Relaxed structures from a DFT study of gaseous SnH2(OH); name: dihydrido(hydroxo)tin

They can include metastable forms and fragments. An ion may have rearranged or come apart. Learned potentials proposed many of the starting structures.

The neutral form of SnH2(OH) (3 H, 1 O and 1 Sn atoms, doublet), relaxed in ωB97X-D3(BJ):
5
pbc="F F F"
Sn 0.459 -0.233 -0.569
H 0.202 -1.927 -0.488
H -0.689 0.535 -1.604
O 0.053 0.337 1.278
H -0.025 1.288 1.383

The cation of SnH2(OH) (3 H, 1 O and 1 Sn atoms, charge +1, singlet), relaxed in ωB97X-D3(BJ):
5
pbc="F F F"
Sn -0.024 -0.355 -0.486
H 0.413 -1.965 -0.5
H -0.608 0.669 -1.677
O 0.216 0.362 1.245
H 0.003 1.289 1.418

The anion of SnH2(OH) (3 H, 1 O and 1 Sn atoms, charge -1, singlet), relaxed in ωB97X-D3(BJ):
5
pbc="F F F"
Sn -0.837 -0.633 -0.221
H 0.741 -1.424 -0.63
H -0.575 0.608 -1.515
O -0.077 0.528 1.329
H 0.749 0.921 1.038
